Relaxed point defects in SrZnSnSe4 (Fdd2)

Each is one defect in a periodic cell, named by the atoms that it adds and removes. Nearby atoms may have rearranged, and its site needn't be the most stable one. Unless it was free, the lattice is the bulk crystal's, which may come from another functional.

One Se vacancy (Se31Sn8Sr8Zn8, charge +2), loosely relaxed in r2SCAN+rVV10:
55
Lattice="0 -10.9448 6.5073 0 -10.9448 -6.5073 10.949 0 6.5073" pbc="T T T"
Zn 2.727 -9.463 -3.768
Sn 2.712 -13.387 -3.419
Se 4.633 -13.596 -1.753
Se 2.766 -6.12 -1.815
Se 0.82 -13.611 -1.721
Se 2.753 -10.139 -1.466
Zn 2.752 -3.995 -0.489
Zn 2.742 -13.77 -0.183
Sr 5.548 -10.966 -0.079
Sn 2.754 -7.977 -0.14
Sr 10.792 -10.953 0.012
Sn 2.728 -18.024 0.596
Se 2.757 -11.785 1.408
Se 2.701 -0.586 1.362
Se 2.782 -15.522 1.554
Se 6.283 -13.678 1.632
Se 10.114 -13.653 1.634
Se 8.175 -10.348 1.577
Se 0.824 -8.153 1.556
Se 4.664 -8.158 1.579
Se 0.798 -19.181 1.703
Se 4.656 -19.193 1.693
Se 8.221 -6.396 1.849
Se 2.714 -4.652 1.802
Zn 8.181 -12.546 2.79
Zn 2.734 -7.904 2.976
Sr 5.581 -16.432 3.236
Sr 10.844 -16.365 3.185
Sn 2.755 -13.415 3.297
Sn 8.165 -8.516 3.275
Sr 5.516 -5.453 3.266
Sr 10.904 -5.518 3.308
Se 2.714 -6.258 4.718
Se 8.204 -4.758 4.723
Se 8.23 -15.858 4.824
Se 10.197 -19.152 4.89
Se 6.345 -19.145 4.947
Se 0.85 -13.728 4.915
Se 4.658 -13.74 4.919
Se 6.215 -8.324 4.905
Se 10.086 -8.292 4.927
Se 8.227 -0.944 4.925
Se 8.2 -11.874 5.078
Zn 8.268 -18.038 6.079
Sn 8.238 -14.005 6.486
Sr 10.923 -10.994 6.502
Zn 8.157 -8.173 6.488
Sn 8.195 -2.993 6.492
Sr 5.569 -11.024 6.607
Se 8.227 -10.232 8.007
Se 6.31 -13.768 8.133
Se 10.152 -13.776 8.136
Se 8.193 -6.424 8.193
Zn 8.239 -13.633 9.719
Sn 8.244 -8.459 9.779

One Se vacancy (Se31Sn8Sr8Zn8, charge -2), relaxed in r2SCAN+rVV10:
55
Lattice="0 -10.9448 6.5073 0 -10.9448 -6.5073 10.949 0 6.5073" pbc="T T T"
Sn 2.713 -13.409 -3.276
Se 2.769 -6.143 -1.768
Se 0.793 -13.682 -1.635
Se 4.631 -13.679 -1.638
Se 2.77 -10.014 -1.64
Se 0.679 -2.985 -1.353
Zn 2.793 -3.926 -0.525
Sr 5.492 -10.933 -0.07
Sn 2.789 -7.98 -0.061
Zn 2.713 -13.737 0.048
Sr 0.011 -10.957 -0.041
Sn 2.187 -18.956 0.142
Se 2.743 -11.53 1.09
Se 4.664 -19.022 1.273
Se 8.33 -10.321 1.505
Se 6.294 -13.605 1.626
Se 0.849 -8.192 1.577
Se 4.684 -8.194 1.639
Se 2.692 -0.544 1.577
Se 2.697 -15.418 1.794
Se 10.079 -13.642 1.808
Se 8.325 -6.337 1.811
Se 2.732 -4.583 1.8
Zn 3.343 -20.26 2.74
Zn 8.16 -12.479 2.823
Sr 5.398 -16.337 3.147
Sn 8.245 -8.483 3.195
Zn 2.731 -8.363 3.244
Sr 0.048 -5.492 3.24
Sr 0.081 -16.272 3.331
Sr 5.407 -5.502 3.307
Sn 2.733 -13.057 3.408
Se 2.71 -6.349 4.708
Se 8.185 -4.743 4.739
Se 8.226 -15.798 4.764
Se 6.323 -8.286 4.843
Se 10.125 -19.157 4.905
Se 6.305 -19.098 4.913
Se 2.658 -10.132 4.917
Se 10.159 -8.248 4.856
Se 8.251 -0.926 4.957
Se 4.838 -13.9 5.084
Se 8.138 -11.807 5.11
Zn 8.23 -17.955 6.025
Sr 0.062 -11.156 6.313
Sr 5.319 -11.015 6.371
Zn 8.228 -8.123 6.45
Sn 8.078 -13.975 6.486
Sn 8.275 -2.983 6.536
Se 8.168 -10.189 7.941
Se 10.076 -13.724 8.09
Se 8.216 -6.388 8.193
Se 6.284 -13.715 8.27
Zn 8.238 -13.61 9.748
Sn 8.198 -8.443 9.743

One Se vacancy (Se31Sn8Sr8Zn8, charge +1, atomic moments summing to 0.7 μB), relaxed in r2SCAN+rVV10:
55
Lattice="0 -10.9448 6.5073 0 -10.9448 -6.5073 10.949 0 6.5073" pbc="T T T"
Zn 2.724 -9.458 -3.826
Sn 2.712 -13.429 -3.381
Se 2.767 -6.071 -1.805
Se 0.829 -13.658 -1.673
Se 4.624 -13.645 -1.704
Se 2.754 -10.132 -1.527
Zn 2.753 -3.88 -0.513
Sn 2.757 -7.978 -0.195
Zn 2.742 -13.748 -0.088
Sr 5.521 -10.97 -0.088
Sr 10.808 -10.965 0.049
Sn 2.731 -17.991 0.581
Se 2.759 -11.664 1.387
Se 2.703 -0.64 1.393
Se 0.808 -8.158 1.481
Se 4.685 -8.164 1.505
Se 6.275 -13.68 1.637
Se 8.158 -10.359 1.578
Se 4.676 -19.258 1.67
Se 0.778 -19.242 1.677
Se 2.769 -15.511 1.664
Se 10.092 -13.658 1.688
Se 2.715 -4.634 1.748
Se 8.225 -6.392 1.854
Zn 8.158 -12.548 2.815
Zn 2.737 -7.989 2.886
Sr 5.547 -16.426 3.237
Sn 2.764 -13.354 3.274
Sn 8.175 -8.521 3.27
Sr 5.486 -5.48 3.268
Sr 10.939 -5.506 3.294
Se 2.713 -6.382 4.601
Se 8.212 -4.763 4.734
Se 8.231 -15.856 4.826
Se 10.19 -19.164 4.887
Se 0.83 -13.633 4.928
Se 4.686 -13.645 4.943
Se 6.223 -8.33 4.898
Se 10.08 -8.285 4.932
Se 8.223 -0.946 4.948
Se 6.349 -19.139 4.956
Se 8.202 -11.868 5.099
Zn 8.278 -18.042 6.084
Sn 8.228 -14.006 6.498
Sr 10.948 -10.992 6.487
Zn 8.151 -8.169 6.491
Sn 8.203 -2.999 6.51
Sr 5.557 -11.027 6.64
Se 8.243 -10.232 8.006
Se 10.148 -13.77 8.144
Se 6.318 -13.772 8.169
Se 8.189 -6.421 8.202
Zn 8.244 -13.634 9.74
Sr 10.881 -5.453 9.699
Sn 8.235 -8.462 9.779

One Sr vacancy (Se32Sn8Sr7Zn8, charge -2), relaxed in r2SCAN+rVV10:
55
Lattice="0 -10.9448 6.5073 0 -10.9448 -6.5073 10.949 0 6.5073" pbc="T T T"
Zn 2.759 -9.408 -3.698
Sn 2.688 -13.43 -3.282
Se 0.777 -13.665 -1.661
Se 2.754 -6.14 -1.735
Se 4.623 -13.639 -1.638
Se 2.755 -10.116 -1.438
Zn 2.747 -3.958 -0.504
Zn 2.652 -13.725 -0.055
Sn 2.736 -18.938 -0.016
Sr 5.472 -10.917 -0.024
Sn 2.671 -8.006 -0.037
Se 2.69 -11.691 1.418
Se 8.217 -10.313 1.525
Se 2.73 -0.639 1.522
Se 4.651 -19.203 1.634
Se 6.297 -13.639 1.626
Se 4.633 -8.158 1.62
Se 0.837 -19.214 1.653
Se 2.766 -15.506 1.672
Se 10.11 -13.623 1.656
Se 0.811 -8.109 1.66
Se 8.213 -6.343 1.797
Se 2.738 -4.61 1.796
Zn 8.177 -12.49 2.809
Sr 0.037 -16.452 3.223
Sr 5.473 -16.42 3.175
Sr 10.914 -16.386 3.22
Sn 2.773 -13.424 3.203
Sn 8.259 -8.469 3.229
Zn 2.709 -8.265 3.199
Sr 5.474 -5.475 3.255
Se 2.744 -6.214 4.731
Se 8.207 -4.735 4.734
Se 8.195 -15.756 4.775
Se 10.171 -8.232 4.848
Se 6.29 -19.089 4.902
Se 10.094 -19.112 4.885
Se 0.857 -13.723 4.885
Se 4.658 -13.747 4.904
Se 2.729 -10.034 4.926
Se 6.327 -8.255 4.874
Se 8.222 -0.915 4.917
Se 8.191 -11.779 5.066
Zn 8.202 -17.936 6.004
Sr -0.001 -10.947 6.413
Sn 8.278 -13.886 6.47
Sr 5.478 -10.978 6.487
Zn 8.299 -8.179 6.458
Sn 8.217 -2.95 6.488
Se 8.258 -10.208 7.937
Se 6.316 -13.739 8.126
Se 10.141 -13.79 8.165
Se 8.183 -6.39 8.175
Zn 8.242 -13.633 9.703
Sn 8.177 -8.467 9.711

One Zn vacancy (Se32Sn8Sr8Zn7, charge -2), relaxed in r2SCAN+rVV10:
55
Lattice="0 -10.9448 6.5073 0 -10.9448 -6.5073 10.949 0 6.5073" pbc="T T T"
Sn 2.717 -13.355 -3.346
Sr 0.002 -16.424 -3.225
Se 4.636 -13.641 -1.663
Se 2.758 -6.144 -1.693
Se 0.822 -13.647 -1.636
Se 2.756 -10.098 -1.458
Zn 2.743 -3.957 -0.467
Zn 2.743 -13.786 -0.06
Sr 5.479 -10.897 -0.09
Sr 0.046 -10.915 -0.035
Sn 2.753 -8.049 -0.042
Sn 2.72 -18.972 0.126
Se 0.618 -19.059 1.433
Se 4.818 -19.07 1.436
Se 2.76 -11.7 1.395
Se 8.223 -10.328 1.512
Se 6.304 -13.642 1.62
Se 2.712 -0.524 1.599
Se 2.76 -15.495 1.691
Se 10.122 -13.648 1.679
Se 0.831 -8.159 1.652
Se 4.655 -8.162 1.673
Se 8.175 -6.325 1.824
Se 2.713 -4.611 1.831
Zn 8.198 -12.496 2.78
Sr 5.438 -16.481 3.124
Sr 0.09 -16.505 3.17
Sn 8.189 -8.482 3.214
Sn 2.756 -13.422 3.253
Zn 2.732 -8.301 3.265
Sr 5.421 -5.494 3.327
Se 8.238 -4.721 4.697
Se 8.184 -15.789 4.773
Se 2.718 -6.275 4.759
Se 6.29 -19.097 4.88
Se 0.832 -13.758 4.902
Se 4.664 -13.757 4.922
Se 6.311 -8.257 4.916
Se 10.128 -8.249 4.864
Se 8.262 -0.91 4.937
Se 10.091 -19.123 4.962
Se 2.715 -10.055 4.963
Se 8.161 -11.811 5.07
Zn 8.174 -17.973 6.046
Sn 8.189 -13.952 6.467
Sr 0.073 -10.936 6.51
Zn 8.236 -8.105 6.464
Sn 8.238 -2.967 6.492
Sr 5.357 -10.947 6.557
Se 8.208 -10.189 7.94
Se 10.12 -13.731 8.111
Se 6.297 -13.731 8.158
Se 8.248 -6.359 8.189
Zn 8.228 -13.595 9.72
Sn 8.236 -8.432 9.742

One Zn vacancy (Se32Sn8Sr8Zn7, charge -1, atomic moments summing to 0.6 μB), relaxed in r2SCAN+rVV10:
55
Lattice="0 -10.9448 6.5073 0 -10.9448 -6.5073 10.949 0 6.5073" pbc="T T T"
Se 2.737 -11.269 -4.66
Sn 2.723 -13.35 -3.303
Se 2.757 -6.164 -1.742
Se 0.812 -13.661 -1.625
Se 4.652 -13.656 -1.647
Se 2.753 -10.171 -1.4
Zn 2.741 -3.988 -0.51
Zn 2.743 -13.801 -0.065
Sr 5.543 -10.925 -0.072
Sn 2.75 -8.025 -0.054
Sn 2.715 -18.949 0.071
Se 4.79 -19.093 1.433
Se 0.63 -19.039 1.408
Se 2.758 -11.703 1.372
Se 8.243 -10.329 1.525
Se 6.326 -13.651 1.621
Se 0.832 -8.168 1.627
Se 4.651 -8.18 1.647
Se 2.762 -15.497 1.691
Se 10.144 -13.642 1.679
Se 8.183 -6.336 1.821
Se 2.713 -4.55 1.81
Zn 8.213 -12.501 2.783
Sr 5.459 -16.464 3.123
Sr 0.069 -16.484 3.17
Sn 2.758 -13.425 3.241
Sn 8.201 -8.485 3.219
Zn 2.73 -8.317 3.235
Sr 10.932 -16.416 3.271
Sr 5.442 -5.485 3.306
Se 2.726 -6.264 4.715
Se 8.245 -4.724 4.699
Se 8.174 -15.799 4.78
Se 6.276 -19.114 4.87
Se 0.845 -13.736 4.903
Se 4.656 -13.748 4.92
Se 6.298 -8.262 4.893
Se 10.131 -8.255 4.872
Se 8.285 -0.909 4.937
Se 10.083 -19.126 4.953
Se 2.709 -10.061 4.963
Se 8.148 -11.821 5.072
Zn 8.16 -17.982 6.044
Sn 8.178 -13.958 6.471
Sr 5.363 -10.954 6.547
Sr 0.065 -10.919 6.515
Sr 10.932 -10.948 6.501
Zn 8.223 -8.119 6.461
Sn 8.258 -2.966 6.489
Se 8.183 -10.197 7.941
Se 10.115 -13.739 8.111
Se 6.287 -13.725 8.164
Se 8.235 -6.371 8.182
Zn 8.227 -13.596 9.722
Sn 8.224 -8.441 9.738

One Sn vacancy (Se32Sn7Sr8Zn8, charge -4), relaxed in r2SCAN+rVV10:
55
Lattice="0 -10.9448 6.5073 0 -10.9448 -6.5073 10.949 0 6.5073" pbc="T T T"
Sn 2.719 -13.45 -3.329
Se 4.641 -13.692 -1.664
Se 2.739 -6.102 -1.669
Se 0.818 -13.69 -1.635
Se 2.725 -9.996 -1.611
Zn 2.756 -3.845 -0.528
Sr 5.486 -10.902 -0.11
Zn 2.744 -13.866 -0.031
Sr 0.008 -10.912 -0.017
Sn 2.73 -8.007 -0.005
Se 2.756 -11.679 1.18
Se 8.232 -10.387 1.485
Se 6.31 -13.639 1.605
Se 2.694 -0.614 1.562
Se 4.698 -19.193 1.672
Se 10.127 -13.692 1.703
Se 4.645 -8.255 1.65
Se 0.84 -8.249 1.678
Se 2.731 -4.61 1.729
Se 0.491 -19.232 1.754
Se 8.248 -6.301 1.836
Se 2.753 -15.236 1.926
Zn 2.657 -20.008 2.563
Zn 8.216 -12.512 2.785
Sr 5.333 -16.522 3.07
Sr 0.153 -16.418 3.124
Sn 8.851 -8.494 3.057
Zn 2.745 -8.366 3.438
Sr 5.313 -5.681 3.441
Sr 0.16 -5.602 3.362
Sn 2.753 -12.859 3.452
Se 6.582 -8.409 4.594
Se 8.211 -15.79 4.741
Se 2.683 -10.429 4.722
Se 8.246 -4.74 4.712
Se 10.01 -19.196 4.792
Se 2.711 -6.438 4.823
Se 0.789 -13.702 4.911
Se 4.704 -13.68 4.927
Se 8.241 -0.934 4.903
Se 6.275 -19.033 5.103
Se 8.162 -11.814 5.076
Se 10.212 -8.131 5.197
Zn 8.297 -17.948 6.06
Sr 0.07 -10.868 6.444
Sn 8.169 -13.966 6.457
Sr 5.301 -10.725 6.456
Zn 8.103 -8.133 6.459
Sn 8.262 -2.967 6.494
Se 8.137 -10.232 7.97
Se 10.106 -13.706 8.1
Se 6.286 -13.809 8.156
Se 8.137 -6.386 8.202
Zn 8.192 -13.644 9.708
Sn 7.956 -8.445 9.731

One Sn vacancy (Se32Sn7Sr8Zn8, charge -3, atomic moments summing to 0.6 μB), relaxed in r2SCAN+rVV10:
55
Lattice="0 -10.9448 6.5073 0 -10.9448 -6.5073 10.949 0 6.5073" pbc="T T T"
Sn 2.746 -13.42 -3.294
Sr 0.15 -16.528 -3.097
Se 2.743 -9.966 -1.661
Se 2.759 -6.102 -1.663
Se 0.838 -13.709 -1.616
Se 4.657 -13.704 -1.634
Zn 2.761 -3.899 -0.477
Sr 5.494 -10.906 -0.122
Zn 2.76 -13.85 -0.003
Sr -0.001 -10.914 -0.005
Sn 2.739 -8.007 -0.008
Se 4.324 -18.96 1.248
Se 2.759 -11.675 1.195
Se 8.206 -10.401 1.484
Se 6.313 -13.656 1.6
Se 4.659 -8.256 1.641
Se 2.739 -0.581 1.587
Se 0.407 -19.214 1.722
Se 10.132 -13.695 1.739
Se 0.883 -8.228 1.726
Se 8.205 -6.312 1.821
Se 2.748 -4.63 1.829
Se 2.737 -15.239 1.944
Zn 2.554 -19.998 2.525
Zn 8.196 -12.518 2.796
Sr 5.348 -16.484 3.046
Sn 8.839 -8.504 3.041
Sr 0.128 -16.412 3.163
Zn 2.815 -8.434 3.425
Sr 5.415 -5.66 3.41
Sn 2.734 -12.894 3.463
Se 6.578 -8.403 4.587
Se 8.197 -15.774 4.733
Se 2.644 -10.464 4.723
Se 8.265 -4.74 4.721
Se 10.059 -19.15 4.92
Se 6.255 -19.071 4.904
Se 8.261 -0.935 4.915
Se 0.801 -13.737 4.971
Se 4.688 -13.701 4.953
Se 2.882 -6.576 4.978
Se 8.159 -11.82 5.086
Se 10.215 -8.138 5.177
Zn 8.188 -17.92 6.036
Sr 5.288 -10.754 6.353
Zn 8.116 -8.119 6.437
Sn 8.166 -13.966 6.476
Sr 0.059 -10.925 6.487
Sn 8.284 -2.97 6.506
Se 8.087 -10.204 7.971
Se 10.114 -13.706 8.106
Se 6.288 -13.797 8.176
Se 8.168 -6.386 8.198
Zn 8.206 -13.637 9.718
Sn 8.158 -8.432 9.743

One interstitial Se atom (Se33Sn8Sr8Zn8, charge -2), loosely relaxed in r2SCAN+rVV10:
57
Lattice="0 -10.9448 6.5073 0 -10.9448 -6.5073 10.949 0 6.5073" pbc="T T T"
Sr 0.12 -10.996 -6.367
Zn 2.366 -9.684 -3.825
Sn 2.215 -13.12 -3.238
Se 0.342 -11.256 -3.242
Se 4.422 -13.428 -1.789
Se 2.756 -5.999 -1.676
Se 2.911 -9.936 -1.409
Se 0.732 -14.117 -1.255
Zn 2.697 -3.817 -0.398
Sr 0.08 -11.047 -0.203
Sn 2.859 -18.912 -0.033
Zn 2.801 -13.848 -0.019
Sr 5.498 -10.944 -0.04
Sn 2.789 -7.851 -0.01
Se 2.754 -11.697 1.439
Se 0.846 -19.04 1.501
Se 10.042 -13.815 1.516
Se 8.185 -10.302 1.509
Se 0.855 -8.156 1.606
Se 4.715 -8.061 1.638
Se 4.665 -19.205 1.684
Se 6.275 -13.62 1.702
Se 2.808 -15.529 1.761
Se 8.234 -6.339 1.792
Se 2.548 -4.423 1.892
Zn 8.374 -12.482 2.744
Sr 0.051 -16.405 3.216
Sr 5.464 -16.444 3.187
Sn 8.261 -8.466 3.218
Zn 2.772 -8.259 3.193
Sr 5.358 -5.319 3.19
Sr 10.905 -16.46 3.279
Sn 2.774 -13.428 3.256
Se 8.088 -4.743 4.638
Se 2.783 -6.21 4.68
Se 8.165 -15.819 4.799
Se 10.123 -19.18 4.896
Se 6.321 -19.135 4.897
Se 0.813 -13.678 4.866
Se 4.659 -13.709 4.932
Se 2.765 -10.002 4.883
Se 6.334 -8.195 4.858
Se 10.149 -8.149 4.906
Se 8.2 -0.922 4.99
Se 8.169 -11.875 5.056
Zn 8.242 -18.012 6.027
Sr 5.541 -10.874 6.393
Sn 8.227 -13.978 6.498
Zn 8.221 -8.072 6.461
Sn 8.073 -3.036 6.466
Se 3.055 -11.638 7.794
Se 8.281 -10.183 7.898
Se 6.266 -13.681 8.101
Se 10.075 -13.698 8.229
Se 8.201 -6.375 8.219
Zn 8.127 -13.558 9.734
Sn 8.219 -8.469 9.729

One interstitial Se atom (Se33Sn8Sr8Zn8, charge -1, atomic moments summing to 0.6 μB), relaxed in r2SCAN+rVV10:
57
Lattice="0 -10.9448 6.5073 0 -10.9448 -6.5073 10.949 0 6.5073" pbc="T T T"
Sr 0.098 -11.033 -6.33
Zn 2.829 -9.491 -3.801
Sn 2.43 -13.168 -3.279
Se 0.414 -11.508 -3.049
Se 4.481 -13.48 -1.725
Se 2.763 -6.001 -1.708
Se 0.699 -14.055 -1.358
Se 2.892 -9.947 -1.416
Zn 2.717 -3.832 -0.431
Sr 0.048 -10.982 -0.064
Sn 2.748 -18.913 -0.041
Zn 2.748 -13.775 -0.023
Sr 5.525 -10.912 -0.041
Sn 2.814 -7.84 -0.029
Se 2.745 -11.678 1.443
Se 8.206 -10.332 1.533
Se 4.689 -19.127 1.585
Se 9.999 -13.792 1.572
Se 6.226 -13.641 1.633
Se 0.852 -8.133 1.565
Se 0.884 -19.191 1.672
Se 2.75 -15.5 1.717
Se 4.695 -8.074 1.663
Se 8.24 -6.349 1.784
Se 2.58 -4.442 1.866
Zn 8.19 -12.545 2.748
Sr 0.032 -16.419 3.224
Sr 5.457 -16.404 3.177
Sn 2.733 -13.424 3.25
Sn 8.252 -8.472 3.208
Zn 2.727 -8.244 3.191
Sr 5.378 -5.358 3.211
Se 8.109 -4.751 4.626
Se 2.708 -6.188 4.698
Se 8.152 -15.808 4.792
Se 6.322 -8.189 4.84
Se 10.119 -19.177 4.894
Se 6.305 -19.119 4.89
Se 0.803 -13.684 4.89
Se 4.645 -13.688 4.903
Se 2.712 -9.993 4.879
Se 10.145 -8.191 4.894
Se 8.189 -11.872 5.046
Se 8.213 -0.92 4.984
Zn 8.236 -17.999 6.015
Sr 5.538 -10.872 6.324
Zn 8.215 -8.091 6.449
Sn 8.095 -3.041 6.446
Sn 8.205 -13.974 6.498
Se 3.075 -11.551 7.838
Se 8.238 -10.185 7.911
Se 6.254 -13.68 8.109
Se 10.071 -13.7 8.21
Se 8.179 -6.385 8.2
Zn 8.132 -13.551 9.726
Sn 8.208 -8.462 9.734
Sr 10.865 -5.52 9.731

One interstitial Se atom (Se33Sn8Sr8Zn8, charge -3, atomic moments summing to 0.6 μB), loosely relaxed in r2SCAN+rVV10:
57
Lattice="0 -10.9448 6.5073 0 -10.9448 -6.5073 10.949 0 6.5073" pbc="T T T"
Sr 0.109 -10.993 -6.347
Zn 2.334 -9.7 -3.807
Sn 2.218 -13.128 -3.234
Se 0.313 -11.228 -3.242
Se 4.46 -13.468 -1.751
Se 2.752 -6.01 -1.699
Se 2.909 -9.945 -1.395
Se 0.705 -14.129 -1.225
Zn 2.709 -3.826 -0.396
Sr 0.061 -11.057 -0.219
Sn 2.884 -18.912 -0.027
Zn 2.79 -13.846 -0.026
Sr 5.501 -10.965 -0.043
Sn 2.785 -7.845 -0.008
Se 2.75 -11.693 1.441
Se 0.855 -19.029 1.492
Se 10.042 -13.815 1.52
Se 8.176 -10.317 1.46
Se 0.857 -8.162 1.615
Se 4.716 -8.068 1.64
Se 4.659 -19.215 1.72
Se 6.282 -13.621 1.719
Se 2.809 -15.529 1.763
Se 8.235 -6.272 1.757
Se 2.573 -4.469 1.879
Zn 8.366 -12.462 2.748
Sr 5.468 -16.451 3.176
Sr 0.041 -16.39 3.212
Sn 8.263 -8.45 3.202
Zn 2.772 -8.258 3.197
Sr 5.367 -5.308 3.191
Sr 10.909 -16.455 3.274
Sn 2.774 -13.428 3.26
Se 8.097 -4.741 4.635
Se 8.16 -15.835 4.703
Se 2.786 -6.207 4.683
Se 10.123 -19.181 4.888
Se 6.325 -19.143 4.891
Se 0.823 -13.678 4.888
Se 4.666 -13.717 4.934
Se 2.76 -9.999 4.885
Se 6.296 -8.179 4.863
Se 10.179 -8.13 4.929
Se 8.208 -0.915 4.991
Se 8.164 -11.924 5.079
Zn 8.241 -17.977 6
Sr 5.552 -10.875 6.397
Zn 8.214 -8.08 6.431
Sn 8.232 -14.065 6.54
Sn 8.07 -3.03 6.465
Se 3.054 -11.617 7.782
Se 8.283 -10.187 7.893
Se 6.232 -13.647 8.134
Se 8.2 -6.381 8.188
Se 10.108 -13.646 8.278
Zn 8.126 -13.541 9.727
Sn 8.221 -8.462 9.715

One interstitial Sr atom (Se32Sn8Sr9Zn8, charge +2), relaxed in r2SCAN+rVV10:
57
Lattice="0 -10.9448 6.5073 0 -10.9448 -6.5073 10.949 0 6.5073" pbc="T T T"
Sr 0.001 -10.942 -6.095
Zn 2.812 -9.364 -3.747
Sn 2.779 -13.453 -3.285
Se 0.825 -13.711 -1.667
Se 2.733 -6.086 -1.714
Se 4.658 -13.649 -1.59
Se 2.837 -10.062 -1.472
Sr 0.004 -10.949 -0.532
Zn 2.809 -3.914 -0.467
Zn 2.711 -13.815 -0.059
Sn 2.678 -18.902 -0.019
Sr 5.526 -10.925 -0.037
Sn 2.782 -7.944 -0.039
Se 2.651 -11.7 1.45
Se 4.66 -19.184 1.559
Se 6.303 -13.654 1.556
Se 8.165 -10.307 1.57
Se 0.82 -8.23 1.588
Se 2.789 -0.639 1.564
Se 0.843 -19.16 1.726
Se 2.769 -15.539 1.67
Se 10.118 -13.674 1.724
Se 4.661 -8.193 1.656
Se 8.23 -6.324 1.799
Se 2.733 -4.626 1.801
Zn 8.148 -12.529 2.76
Sr 0.052 -16.395 3.208
Sr 5.482 -16.419 3.163
Sn 2.833 -13.505 3.216
Sr 0.007 -10.95 3.212
Sn 8.18 -8.437 3.225
Zn 2.749 -8.289 3.215
Sr 5.481 -5.474 3.285
Se 2.699 -6.232 4.678
Se 8.261 -4.715 4.683
Se 8.231 -15.814 4.802
Se 10.135 -8.183 4.842
Se 10.092 -19.208 4.87
Se 6.257 -19.106 4.9
Se 4.708 -13.731 4.899
Se 0.875 -13.633 4.873
Se 6.303 -8.241 4.922
Se 8.341 -0.886 4.946
Se 8.122 -11.833 5.033
Se 2.616 -10.057 4.953
Zn 8.168 -17.994 6.042
Sn 8.178 -13.949 6.469
Sr 5.432 -10.969 6.47
Zn 8.252 -8.087 6.453
Sn 8.284 -2.984 6.485
Se 8.309 -10.196 7.964
Se 10.138 -13.664 8.097
Se 6.299 -13.701 8.163
Se 8.192 -6.355 8.174
Zn 8.21 -13.605 9.725
Sn 8.129 -8.388 9.723
Sr 10.908 -5.496 9.71

One interstitial Zn atom (Se32Sn8Sr8Zn9, charge +2), relaxed in r2SCAN+rVV10:
57
Lattice="0 -10.9448 6.5073 0 -10.9448 -6.5073 10.949 0 6.5073" pbc="T T T"
Zn 2.686 -9.433 -3.728
Sn 2.685 -13.437 -3.246
Se 0.603 -13.579 -1.8
Se 4.785 -13.569 -1.825
Se 2.727 -6.129 -1.709
Se 2.717 -10.128 -1.433
Zn 2.719 -3.982 -0.424
Sr 5.574 -10.776 -0.14
Sn 2.679 -18.952 -0.009
Sn 2.717 -7.987 -0.033
Zn 1.305 -13.938 0.431
Zn 4.158 -13.847 0.443
Se 2.716 -11.88 1.347
Se 8.217 -10.305 1.489
Se 2.673 -0.679 1.546
Se 2.743 -15.517 1.629
Se 10.072 -13.676 1.63
Se 0.797 -8.218 1.618
Se 4.615 -8.237 1.642
Se 0.778 -19.219 1.662
Se 4.589 -19.217 1.651
Se 6.3 -13.718 1.672
Se 8.205 -6.343 1.805
Se 2.685 -4.633 1.864
Zn 8.348 -12.379 2.777
Sr 5.479 -16.518 3.244
Sn 8.167 -8.478 3.208
Zn 2.69 -8.33 3.224
Sr 5.43 -5.562 3.227
Sr 10.928 -5.591 3.308
Zn 8.02 -2.682 3.255
Sn 2.723 -13.439 3.371
Se 8.206 -15.814 4.742
Se 2.678 -6.241 4.711
Se 8.168 -4.745 4.678
Se 6.238 -8.289 4.849
Se 6.284 -19.083 4.901
Se 10.095 -19.145 4.879
Se 0.786 -13.788 4.928
Se 4.649 -13.789 4.943
Se 2.68 -10.076 4.937
Se 10.058 -8.23 4.896
Se 8.224 -0.924 4.914
Se 8.115 -11.798 5.057
Zn 8.225 -17.978 6.029
Sn 8.181 -13.965 6.397
Sr 5.364 -10.966 6.497
Sr 10.831 -10.815 6.456
Zn 8.109 -8.144 6.467
Sn 8.203 -2.987 6.456
Se 8.129 -10.221 7.962
Se 6.286 -13.78 8.064
Se 10.08 -13.714 8.125
Se 8.142 -6.396 8.172
Sn 8.182 -8.45 9.73
Sr 10.866 -5.534 9.674
Sr 10.94 -10.947 12.928

One interstitial Zn atom (Se32Sn8Sr8Zn9, charge +1, atomic moments summing to 0.7 μB), relaxed in r2SCAN+rVV10:
57
Lattice="0 -10.9448 6.5073 0 -10.9448 -6.5073 10.949 0 6.5073" pbc="T T T"
Zn 2.697 -9.362 -3.813
Sn 2.685 -13.46 -3.215
Sr 0.024 -5.526 -3.208
Se 0.608 -13.654 -1.763
Se 4.782 -13.646 -1.79
Se 2.727 -6.151 -1.719
Se 2.722 -10.092 -1.567
Zn 2.715 -3.988 -0.443
Sr 5.539 -10.804 -0.187
Sn 2.68 -18.955 -0.057
Sn 2.718 -8.019 -0.071
Zn 1.355 -13.889 0.499
Zn 4.102 -13.818 0.5
Se 2.713 -11.798 1.127
Se 8.201 -10.311 1.477
Se 0.762 -19.196 1.597
Se 4.615 -19.187 1.575
Se 4.617 -8.263 1.612
Se 0.797 -8.25 1.587
Se 2.675 -0.693 1.57
Se 6.292 -13.702 1.672
Se 10.03 -13.668 1.724
Se 2.738 -15.421 1.774
Se 8.219 -6.341 1.8
Se 2.684 -4.638 1.865
Zn 8.256 -12.383 2.795
Sn 8.175 -8.482 3.19
Zn 2.694 -8.384 3.188
Sr 5.435 -5.569 3.21
Sr 5.44 -16.459 3.256
Zn 8.083 -2.694 3.283
Sn 2.715 -13.08 3.557
Se 2.681 -6.284 4.636
Se 8.177 -4.763 4.703
Se 8.209 -15.819 4.75
Se 6.249 -8.304 4.834
Se 10.084 -19.166 4.871
Se 6.277 -19.081 4.883
Se 2.678 -10.139 4.91
Se 10.071 -8.222 4.867
Se 8.235 -0.931 4.939
Se 0.714 -13.877 5.054
Se 4.713 -13.87 5.063
Se 8.102 -11.799 5.08
Zn 8.219 -17.988 6.026
Sn 8.161 -13.973 6.417
Sr 10.861 -10.832 6.39
Zn 8.127 -8.141 6.445
Sr 5.356 -11.023 6.506
Sn 8.227 -2.999 6.481
Se 8.143 -10.216 7.939
Se 6.314 -13.776 8.14
Se 10.078 -13.689 8.129
Se 8.137 -6.398 8.164
Sn 8.175 -8.454 9.716
Sr 10.869 -5.552 9.662
Sr 10.947 -11.016 12.948
